Relaxed structures: Fd-3m TiW(100) [bcc (100)] on I-42m NiSi3P4(100)

5 cells of TiW(100) on 2 of NiSi3P4(100), with [031] along [010]; the film is strained by +3.1% and +2.8% in the plane and −3.7% along its normal. The learned potential PET-MAD placed the film on the substrate, for up to three pairs of terminations. DFT then relaxed up to 6 Å on each side of the interface, with the rest of the substrate held and the rest of the film rigid, and the same atoms of each slab alone.

The interface (18 Ni, 72 P, 54 Si, 40 Ti and 40 W atoms), relaxed in r2SCAN+rVV10:
224
Lattice="10.3096 0 0 0 10.3379 0 0 0 48" pbc="T T F"
P 4.309 2.112 6.925
P 9.464 2.112 6.925
P 0.665 3.817 6.903
P 5.82 3.817 6.903
Si 2.992 7.216 7.857
Si 8.147 7.216 7.857
Si 2.526 2.878 8.082
Si 7.68 2.878 8.082
Si 4.815 5.405 8.28
Si 9.97 5.405 8.28
Ni 4.633 0.559 8.418
Ni 9.788 0.559 8.418
P 1.307 1.265 9.22
P 6.462 1.265 9.22
P 3.951 8.951 9.195
P 9.106 8.951 9.195
P 1.39 6.361 9.407
P 6.545 6.361 9.407
P 3.64 4.067 9.681
P 8.795 4.067 9.681
Si 2.655 10.29 10.513
Si 7.809 10.29 10.513
Si 5.049 2.52 10.556
Si 10.204 2.52 10.556
Si 0.144 7.797 10.611
Si 5.299 7.797 10.611
Ni 2.431 5.259 10.971
Ni 7.586 5.259 10.971
P 1.215 3.823 11.93
P 6.37 3.823 11.93
P 3.898 6.489 11.909
P 9.053 6.489 11.909
P 3.894 1.187 11.961
P 9.049 1.187 11.961
P 1.304 9.158 11.973
P 6.459 9.158 11.973
Ni 0 0 13.22
Ni 5.155 0 13.22
Si 2.577 2.584 13.22
Si 7.732 2.584 13.22
Si 0 5.169 13.22
Si 5.155 5.169 13.22
Si 2.577 7.753 13.22
Si 7.732 7.753 13.22
P 1.245 1.228 14.465
P 6.4 1.228 14.465
P 3.91 9.11 14.465
P 9.064 9.11 14.465
P 3.823 3.942 14.552
P 8.977 3.942 14.552
P 1.332 6.396 14.552
P 6.487 6.396 14.552
Si 2.577 0 15.797
Si 7.732 0 15.797
Si 0 2.584 15.797
Si 5.155 2.584 15.797
Ni 2.577 5.169 15.797
Ni 7.732 5.169 15.797
Si 0 7.753 15.797
Si 5.155 7.753 15.797
P 1.332 3.942 17.043
P 6.487 3.942 17.043
P 3.823 6.396 17.043
P 8.977 6.396 17.043
P 3.91 1.228 17.13
P 9.064 1.228 17.13
P 1.245 9.11 17.13
P 6.4 9.11 17.13
Ni 0 0 18.375
Ni 5.155 0 18.375
Si 2.577 2.584 18.375
Si 7.732 2.584 18.375
Si 0 5.169 18.375
Si 5.155 5.169 18.375
Si 2.577 7.753 18.375
Si 7.732 7.753 18.375
P 1.245 1.228 19.62
P 6.4 1.228 19.62
P 3.91 9.11 19.62
P 9.064 9.11 19.62
P 3.823 3.942 19.707
P 8.977 3.942 19.707
P 1.332 6.396 19.707
P 6.487 6.396 19.707
Si 2.577 0 20.952
Si 7.732 0 20.952
Si 0 2.584 20.952
Si 5.155 2.584 20.952
Ni 2.577 5.169 20.952
Ni 7.732 5.169 20.952
Si 0 7.753 20.952
Si 5.155 7.753 20.952
P 1.332 3.942 22.197
P 6.487 3.942 22.197
P 3.823 6.396 22.197
P 8.977 6.396 22.197
P 3.91 1.228 22.284
P 9.064 1.228 22.284
P 1.245 9.11 22.284
P 6.4 9.11 22.284
Ni 0 0 23.529
Ni 5.155 0 23.529
Si 2.577 2.584 23.529
Si 7.732 2.584 23.529
Si 0 5.169 23.529
Si 5.155 5.169 23.529
Si 2.577 7.753 23.529
Si 7.732 7.753 23.529
P 6.504 1.147 24.745
P 1.181 1.252 24.815
P 8.937 3.914 24.835
P 9.1 9.05 24.766
P 3.862 9.132 24.784
P 3.762 4.023 24.857
P 1.435 6.359 24.896
P 6.449 6.462 24.876
Si 5.241 2.634 25.848
Ni 7.724 5.197 26.03
Si 0.068 7.72 26.109
Si 10.279 2.667 26.204
Si 5.079 7.783 26.161
Si 7.8 10.219 26.186
Si 2.465 10.253 26.182
Ni 2.567 5.097 26.408
P 3.741 1.536 26.999
P 6.473 3.909 27.194
P 9.306 6.082 27.155
P 0.628 4.511 27.457
P 6.279 9.163 27.519
P 9.186 1.047 27.551
P 3.991 6.513 27.648
P 1.302 8.881 27.675
Si 2.917 3.457 27.924
Ni 4.588 0.024 28.214
Si 7.371 2.17 28.333
Ni 0.13 10.188 28.981
Si 3.48 8.628 29.051
Si 5.537 4.576 29.215
Si 9.352 6.898 29.269
Si 6.765 7.7 29.305
P 1.406 2.414 29.409
P 8.526 3.668 29.582
P 4.631 1.543 29.725
P 2.369 5.734 29.681
Ti 0.339 4.618 30.135
Ti 4.526 6.648 30.172
W 1.272 7.87 30.187
Ti 2.474 0.445 30.278
W 3.459 3.598 30.367
Ti 8.633 9.055 30.418
W 5.512 9.689 30.513
W 9.638 1.633 30.553
Ti 6.564 2.546 30.649
W 7.512 5.64 30.556
Ti 3.421 8.726 31.84
Ti 9.665 6.73 31.913
W 0.35 9.841 31.905
Ti 7.574 0.509 32.042
Ti 1.397 2.581 31.981
Ti 5.471 4.649 31.995
W 6.546 7.75 32.01
W 8.613 3.614 32.112
W 2.393 5.681 32.116
W 4.455 1.455 32.162
W 2.383 0.46 33.483
Ti 9.635 1.517 33.539
W 0.351 4.647 33.515
Ti 7.569 5.692 33.535
W 4.463 6.704 33.49
Ti 1.361 7.777 33.455
W 8.626 8.77 33.489
Ti 5.498 9.738 33.527
W 6.529 2.56 33.577
Ti 3.434 3.593 33.554
Ti 2.402 5.677 35.007
Ti 6.532 7.724 35.041
W 7.567 0.473 35.097
Ti 4.448 1.498 35.054
W 1.368 2.56 35.073
Ti 8.612 3.607 35.072
W 5.498 4.636 35.084
W 9.64 6.708 35.055
W 3.421 8.749 35.055
Ti 0.359 9.784 35.052
Ti 2.408 0.487 36.579
W 9.624 1.521 36.579
Ti 6.531 2.555 36.579
W 3.438 3.589 36.579
Ti 0.346 4.623 36.579
W 7.562 5.656 36.579
Ti 4.469 6.69 36.579
W 1.377 7.724 36.579
Ti 8.593 8.758 36.579
W 5.5 9.791 36.579
Ti 7.559 0.486 38.131
W 4.469 1.521 38.099
Ti 1.373 2.554 38.131
W 8.593 3.588 38.099
Ti 5.497 4.622 38.131
W 2.407 5.656 38.099
Ti 9.62 6.689 38.131
W 6.531 7.723 38.099
Ti 3.435 8.757 38.131
W 0.345 9.791 38.099
W 2.407 0.486 39.672
Ti 9.623 1.52 39.694
W 6.531 2.553 39.672
Ti 3.437 3.588 39.694
W 0.346 4.621 39.672
Ti 7.561 5.655 39.694
W 4.469 6.688 39.672
Ti 1.375 7.723 39.694
W 8.593 8.756 39.672
Ti 5.499 9.791 39.694
W 7.561 0.481 40.957
W 1.376 2.549 40.957
W 5.499 4.616 40.957
W 9.623 6.684 40.957
W 3.437 8.751 40.957
Ti 4.474 1.526 41.174
Ti 8.598 3.594 41.174
Ti 2.413 5.662 41.174
Ti 6.536 7.729 41.174
Ti 0.351 9.797 41.174

The strained slab of Fd-3m TiW(100) [bcc (100)] alone (40 Ti and 40 W atoms), relaxed in r2SCAN+rVV10:
80
Lattice="10.3096 0 0 0 10.3379 0 0 0 24" pbc="T T F"
Ti 2.379 0.492 6.676
Ti 6.502 2.561 6.676
Ti 0.316 4.629 6.676
Ti 4.441 6.696 6.676
Ti 8.565 8.763 6.677
W 9.596 1.529 6.918
W 3.411 3.597 6.918
W 7.535 5.665 6.918
W 1.348 7.732 6.918
W 5.472 9.8 6.918
Ti 7.534 0.495 8.094
Ti 1.349 2.562 8.094
Ti 5.472 4.63 8.094
Ti 9.596 6.697 8.095
Ti 3.411 8.765 8.095
W 4.441 1.529 8.162
W 8.565 3.596 8.162
W 2.379 5.664 8.162
W 6.503 7.732 8.162
W 0.317 9.799 8.162
W 2.38 0.496 9.695
Ti 9.596 1.529 9.668
W 6.503 2.563 9.695
Ti 3.41 3.597 9.668
W 0.318 4.631 9.694
Ti 7.534 5.664 9.668
W 4.441 6.698 9.694
Ti 1.349 7.732 9.668
W 8.565 8.766 9.694
Ti 5.473 9.8 9.668
W 7.535 0.495 11.239
W 1.349 2.563 11.239
W 5.473 4.631 11.239
W 9.596 6.698 11.239
W 3.411 8.766 11.239
Ti 4.441 1.529 11.252
Ti 8.565 3.597 11.252
Ti 2.379 5.664 11.252
Ti 6.503 7.732 11.252
Ti 0.317 9.799 11.252
Ti 2.379 0.495 12.758
W 9.596 1.529 12.758
Ti 6.503 2.563 12.758
W 3.41 3.597 12.758
Ti 0.317 4.63 12.758
W 7.534 5.664 12.758
Ti 4.441 6.698 12.758
W 1.348 7.732 12.758
Ti 8.565 8.766 12.758
W 5.472 9.799 12.758
Ti 7.53 0.494 14.31
W 4.441 1.528 14.278
Ti 1.345 2.562 14.31
W 8.564 3.596 14.278
Ti 5.468 4.629 14.31
W 2.379 5.664 14.278
Ti 9.592 6.697 14.31
W 6.503 7.731 14.278
Ti 3.406 8.765 14.31
W 0.317 9.799 14.278
W 2.379 0.494 15.851
Ti 9.595 1.528 15.873
W 6.503 2.561 15.851
Ti 3.409 3.596 15.873
W 0.317 4.629 15.851
Ti 7.533 5.663 15.873
W 4.441 6.696 15.851
Ti 1.347 7.731 15.873
W 8.565 8.764 15.851
Ti 5.471 9.799 15.873
W 7.533 0.489 17.136
W 1.347 2.556 17.136
W 5.471 4.624 17.136
W 9.595 6.692 17.136
W 3.409 8.759 17.136
Ti 4.446 1.534 17.353
Ti 8.57 3.602 17.353
Ti 2.384 5.669 17.353
Ti 6.508 7.737 17.353
Ti 0.322 9.805 17.353

The interface (18 Ni, 72 P, 54 Si, 40 Ti and 40 W atoms), relaxed in r2SCAN+rVV10:
224
Lattice="10.3096 0 0 0 10.3379 0 0 0 48" pbc="T T F"
P 1.704 4.576 6.84
P 6.859 4.576 6.84
P 3.296 6.228 6.904
P 8.451 6.228 6.904
Si 2.792 2.784 7.896
Si 7.947 2.784 7.896
Si 5.099 5.339 8.172
Si 10.254 5.339 8.172
Si 2.261 7.88 8.243
Si 7.415 7.88 8.243
Ni 0.871 9.695 8.573
Ni 6.026 9.695 8.573
P 1.3 1.422 9.132
P 6.455 1.422 9.132
P 4.037 9.041 9.232
P 9.192 9.041 9.232
P 3.863 3.975 9.505
P 9.018 3.975 9.505
P 1.308 6.384 9.653
P 6.463 6.384 9.653
Si 2.551 10.32 10.419
Si 7.705 10.32 10.419
Si 5.148 2.533 10.63
Si 10.303 2.533 10.63
Si 0.029 7.822 10.739
Si 5.184 7.822 10.739
Ni 2.603 5.135 10.82
Ni 7.757 5.135 10.82
P 3.869 1.187 11.945
P 9.023 1.187 11.945
P 1.305 3.881 11.93
P 6.46 3.881 11.93
P 3.838 6.439 11.949
P 8.993 6.439 11.949
P 1.314 9.171 11.998
P 6.469 9.171 11.998
Ni 0 0 13.237
Ni 5.155 0 13.237
Si 2.577 2.584 13.237
Si 7.732 2.584 13.237
Si 0 5.169 13.237
Si 5.155 5.169 13.237
Si 2.577 7.753 13.237
Si 7.732 7.753 13.237
P 1.245 1.228 14.483
P 6.4 1.228 14.483
P 3.91 9.11 14.483
P 9.064 9.11 14.483
P 3.823 3.942 14.57
P 8.977 3.942 14.57
P 1.332 6.396 14.57
P 6.487 6.396 14.57
Si 2.577 0 15.815
Si 7.732 0 15.815
Si 0 2.584 15.815
Si 5.155 2.584 15.815
Ni 2.577 5.169 15.815
Ni 7.732 5.169 15.815
Si 0 7.753 15.815
Si 5.155 7.753 15.815
P 3.91 1.228 17.147
P 9.064 1.228 17.147
P 1.332 3.942 17.06
P 6.487 3.942 17.06
P 3.823 6.396 17.06
P 8.977 6.396 17.06
P 1.245 9.11 17.147
P 6.4 9.11 17.147
Ni 0 0 18.392
Ni 5.155 0 18.392
Si 2.577 2.584 18.392
Si 7.732 2.584 18.392
Si 0 5.169 18.392
Si 5.155 5.169 18.392
Si 2.577 7.753 18.392
Si 7.732 7.753 18.392
P 1.245 1.228 19.637
P 6.4 1.228 19.637
P 3.91 9.11 19.637
P 9.064 9.11 19.637
P 3.823 3.942 19.724
P 8.977 3.942 19.724
P 1.332 6.396 19.724
P 6.487 6.396 19.724
Si 2.577 0 20.97
Si 7.732 0 20.97
Si 0 2.584 20.97
Si 5.155 2.584 20.97
Ni 2.577 5.169 20.97
Ni 7.732 5.169 20.97
Si 0 7.753 20.97
Si 5.155 7.753 20.97
P 1.332 3.942 22.215
P 6.487 3.942 22.215
P 3.823 6.396 22.215
P 8.977 6.396 22.215
P 3.91 1.228 22.302
P 9.064 1.228 22.302
P 1.245 9.11 22.302
P 6.4 9.11 22.302
Ni 0 0 23.547
Ni 5.155 0 23.547
Si 2.577 2.584 23.547
Si 7.732 2.584 23.547
Si 0 5.169 23.547
Si 5.155 5.169 23.547
Si 2.577 7.753 23.547
Si 7.732 7.753 23.547
P 3.937 9.063 24.729
P 1.238 1.215 24.783
P 6.474 1.159 24.816
P 8.961 9.212 24.802
P 8.984 3.914 24.87
P 3.8 3.962 24.932
P 1.315 6.446 24.917
P 6.457 6.45 24.884
Ni 7.695 5.147 26.039
Si 2.521 10.18 26.023
Si 5.18 2.473 26.073
Si 10.169 7.852 26.072
Si 10.259 2.523 26.157
Si 5.199 7.851 26.211
Si 7.753 0.056 26.404
Ni 2.606 5.312 26.378
P 6.344 3.989 27.225
P 9.021 6.341 27.219
P 4.039 0.852 27.314
P 1.513 3.675 27.255
P 0.939 9.324 27.446
P 3.609 7.001 27.494
P 9.008 1.465 27.738
P 6.496 9.029 27.732
Si 4.511 5.036 28.083
Si 0.692 5.608 28.064
Si 2.244 1.789 28.236
Ni 0.453 0.722 28.894
Ni 4.721 9.721 28.873
Si 6.694 3.151 29.325
Si 8.865 7.391 29.27
Si 1.681 8.436 29.339
P 9.741 4.254 29.636
P 5.862 6.307 29.579
P 2.634 5.282 29.744
P 3.787 2.248 29.79
Ti 3.747 7.397 30.235
Ti 5.75 1.023 30.294
W 8.783 2.11 30.277
Ti 1.533 3.197 30.302
W 6.763 8.438 30.258
Ti 9.75 9.451 30.39
W 2.626 0.152 30.534
Ti 7.791 5.284 30.499
W 0.604 6.355 30.475
W 4.686 4.321 30.575
W 7.769 0.13 31.857
Ti 0.494 1.157 31.9
Ti 4.732 9.433 31.894
Ti 6.749 3.21 32.007
Ti 8.804 7.371 31.972
W 1.598 8.458 32.001
W 9.825 4.239 32.114
W 5.735 6.393 32.09
W 3.62 2.184 32.191
Ti 2.61 5.334 32.183
Ti 2.603 0.117 33.534
W 5.726 1.149 33.509
Ti 8.786 2.153 33.497
W 7.778 5.318 33.542
W 3.67 7.426 33.516
Ti 6.773 8.451 33.497
W 9.827 9.453 33.475
W 1.542 3.221 33.554
Ti 4.711 4.284 33.603
Ti 0.527 6.382 33.555
Ti 7.769 0.141 35.05
W 0.539 1.174 35.079
Ti 3.641 2.204 35.078
W 6.755 3.224 35.088
Ti 9.828 4.27 35.066
W 2.609 5.328 35.098
Ti 5.714 6.372 35.064
W 8.794 7.4 35.078
Ti 1.587 8.418 35.053
W 4.693 9.447 35.069
W 2.615 0.147 36.59
Ti 5.708 1.181 36.59
W 8.801 2.214 36.59
Ti 1.584 3.248 36.59
W 4.677 4.282 36.59
Ti 7.77 5.316 36.59
W 0.553 6.349 36.59
Ti 3.646 7.383 36.59
W 6.739 8.417 36.59
Ti 9.832 9.451 36.59
W 7.77 0.147 38.11
Ti 0.55 1.181 38.142
W 3.646 2.215 38.11
Ti 6.736 3.249 38.142
W 9.832 4.282 38.11
Ti 2.612 5.317 38.142
W 5.708 6.35 38.11
Ti 8.797 7.384 38.142
W 1.584 8.418 38.11
Ti 4.674 9.452 38.142
Ti 2.614 0.148 39.705
W 5.708 1.182 39.683
Ti 8.8 2.215 39.705
W 1.584 3.25 39.683
Ti 4.676 4.283 39.705
W 7.77 5.317 39.683
Ti 0.552 6.35 39.705
W 3.646 7.385 39.683
Ti 6.738 8.418 39.705
W 9.832 9.453 39.683
W 0.552 1.187 40.968
W 6.738 3.255 40.968
W 2.614 5.322 40.968
W 8.8 7.39 40.968
W 4.676 9.457 40.968
Ti 7.775 0.142 41.185
Ti 3.651 2.209 41.185
Ti 9.837 4.277 41.185
Ti 5.713 6.344 41.185
Ti 1.59 8.412 41.185
